Relaxed surfaces of Sc4As3 (I4/mmm)

Miller indices refer to the conventional cell with roughly a = 3.9 Å, c = 37.1 Å. A slab's termination, or an adsorbate's site, needn't be the most stable one. Unless it was free, the lattice is the bulk crystal's, which may come from another functional.

A (001) slab (6 As and 8 Sc atoms, net moment 1.6 μB), relaxed in r2SCAN+rVV10 with the first 6 atoms held:
14
Lattice="3.9004 0 0 0 3.9004 0 0 0 30.8045" pbc="T T F"
Sc 1.95 0 12.692
Sc 0 1.95 12.692
As 1.95 1.95 14.816
Sc 0 0 15.365
As 0 0 17.934
Sc 1.95 1.95 17.928
As 0 0 7.37
Sc 1.95 1.95 7.715
Sc 0 0 10.003
As 1.95 1.95 10.573
As 1.95 1.95 20.591
Sc 0 0 20.679
Sc 1.95 1.95 23.227
As 0 0 23.438

A (001) slab (6 As and 8 Sc atoms, net moment 1.6 μB), relaxed in r2SCAN+rVV10:
14
Lattice="3.9004 0 0 0 3.9004 0 0 0 30.8348" pbc="T T F"
As 1.95 1.95 7.396
Sc 0 0 7.557
As 0 0 10.186
Sc 1.95 1.95 10.159
Sc 0 0 12.756
As 1.95 1.95 13.287
Sc 1.95 0 15.417
Sc 0 1.95 15.417
As 1.95 1.95 17.548
Sc 0 0 18.078
As 0 0 20.649
Sc 1.95 1.95 20.676
Sc 0 0 23.278
As 1.95 1.95 23.439

A (110) slab (24 As and 32 Sc atoms, net moment 6.7 μB), relaxed in r2SCAN+rVV10 with the first 26 atoms held:
56
Lattice="5.516 0 0 -2.758 18.5649 0 0 0 25.932" pbc="T T F"
As 2.758 2.124 11.587
Sc 0 2.673 11.587
As 0 5.242 11.587
Sc 2.758 5.236 11.587
As 2.758 7.902 11.587
Sc 0 7.967 11.587
Sc 2.758 10.598 11.587
As 0 10.663 11.587
Sc 0 13.329 11.587
As 2.758 13.323 11.587
Sc 2.758 15.892 11.587
As 0 16.441 11.587
Sc 1.379 0 12.966
Sc 4.137 0 12.966
As 0 2.124 14.345
Sc 2.758 2.673 14.345
Sc 0 5.236 14.345
As 2.758 5.242 14.345
As 0 7.902 14.345
Sc 2.758 7.967 14.345
Sc 0 10.598 14.345
As 2.758 10.663 14.345
As 0 13.323 14.345
Sc 2.758 13.329 14.345
Sc 0 15.892 14.345
As 2.758 16.441 14.345
Sc 1.161 0 7.531
As 2.761 5.271 8.717
As 0 7.911 8.75
As 2.758 10.654 8.75
As 0.003 13.294 8.717
As 0.011 2.2 8.779
As 2.769 16.365 8.779
Sc 2.737 2.724 8.933
Sc -0.021 15.841 8.933
Sc 0.007 5.27 8.979
Sc 2.758 7.978 8.975
Sc 0 10.587 8.975
Sc 2.765 13.295 8.979
Sc 4.086 0 9.827
Sc 1.317 0 10.206
Sc 4.075 0 15.726
Sc 1.328 0 16.105
Sc -0.021 2.724 16.999
Sc 2.765 5.27 16.953
Sc 0 7.978 16.957
Sc 2.758 10.587 16.957
Sc 0.007 13.295 16.953
Sc 2.737 15.841 16.999
As 2.769 2.2 17.153
As 0.003 5.271 17.215
As 2.758 7.911 17.182
As 0 10.654 17.182
As 2.761 13.294 17.215
As 0.011 16.365 17.153
Sc 3.919 0 18.401

A (112) slab (24 As and 32 Sc atoms, net moment 6.6 μB), relaxed in r2SCAN+rVV10:
56
Lattice="5.516 0 0 0 18.7687 0 0 0 25.188" pbc="T T F"
As 0 2.21 7.454
Sc 2.758 2.699 7.642
As 2.758 5.231 7.849
Sc 0 5.168 8.128
As 0 7.834 8.255
Sc 1.346 18.651 8.262
Sc 4.17 18.651 8.262
Sc 2.758 7.864 8.509
As 2.758 10.553 8.641
Sc 0 10.463 8.873
As 0 13.21 8.964
Sc 2.758 13.12 9.247
As 2.758 16.363 9.435
Sc 0 15.744 9.489
As 2.758 1.659 10.16
Sc 0 2.222 10.246
Sc 2.758 4.754 10.641
As 0 4.766 10.723
Sc 0 7.475 11.041
As 2.758 7.405 11.09
Sc 1.376 18.169 11.171
Sc 4.14 18.169 11.171
Sc 2.758 10.095 11.414
As 0 10.15 11.476
Sc 0 12.829 11.775
As 2.758 12.798 11.852
Sc 2.758 15.37 12.159
As 0 15.895 12.266
As 0 1.252 12.922
Sc 2.758 1.778 13.029
As 2.758 4.35 13.336
Sc 0 4.318 13.413
As 0 6.998 13.713
Sc 2.758 7.052 13.774
Sc 1.376 17.747 14.017
Sc 4.14 17.747 14.017
Sc 0 9.673 14.147
As 2.758 9.743 14.098
As 0 12.381 14.465
Sc 2.758 12.394 14.547
Sc 0 14.926 14.942
As 2.758 15.489 15.028
Sc 0 1.404 15.699
As 2.758 0.784 15.753
Sc 2.758 4.027 15.941
As 0 3.938 16.224
Sc 0 6.685 16.315
As 2.758 6.594 16.547
Sc 2.758 9.284 16.679
As 0 9.314 16.933
Sc 1.346 17.265 16.926
Sc 4.17 17.265 16.926
Sc 0 11.98 17.06
As 2.758 11.917 17.339
Sc 2.758 14.448 17.546
As 0 14.937 17.734

A (114) slab (24 As and 32 Sc atoms, net moment 7.3 μB), relaxed in r2SCAN+rVV10 with the first 22 atoms held:
56
Lattice="5.516 0 0 2.758 19.3671 0 0 0 26.0225" pbc="T T F"
Sc 2.758 4.234 10.98
As 5.516 4.239 10.982
Sc 5.516 15.234 11.371
As 2.758 15.76 11.528
As 2.758 6.79 11.74
Sc 5.516 6.852 11.758
Sc 2.758 9.373 12.507
As 5.516 9.436 12.526
As 5.516 0.465 12.738
Sc 2.758 0.991 12.894
As 2.758 11.986 13.283
Sc 5.516 11.991 13.285
Sc 4.137 17.403 13.455
Sc 6.895 17.403 13.455
Sc 5.516 3.449 13.624
As 2.758 3.454 13.626
Sc 2.758 14.448 14.015
As 5.516 14.975 14.172
As 5.516 6.004 14.383
Sc 2.758 6.066 14.402
Sc 5.516 8.588 15.151
As 2.758 8.65 15.17
As 5.516 2.164 7.428
Sc 2.758 2.641 7.708
Sc 4.102 19.131 7.942
Sc 6.93 19.131 7.942
As 2.758 5.111 8.248
Sc 5.516 5.007 8.489
Sc 2.758 16.201 8.799
As 5.516 16.789 8.777
As 5.516 7.612 9.024
Sc 2.758 7.615 9.26
As 2.758 10.237 9.794
Sc 5.516 10.112 10
As 2.758 1.257 10.054
Sc 5.516 1.787 10.213
As 5.516 12.794 10.523
Sc 2.758 12.675 10.778
Sc 4.121 18.223 10.753
Sc 6.911 18.223 10.753
As 5.516 18.953 15.437
Sc 5.516 0.182 15.479
As 5.516 11.229 15.926
Sc 2.758 2.732 16.136
Sc 2.758 11.235 16.053
Sc 4.106 16.546 16.274
Sc 6.926 16.546 16.274
As 5.516 2.595 16.371
Sc 5.516 13.73 16.564
As 2.758 14.178 16.806
Sc 5.516 5.247 16.884
As 2.758 5.184 17.094
Sc 2.758 7.848 17.658
As 5.516 7.718 17.851
Sc 5.516 10.203 18.366
As 2.758 10.399 18.644
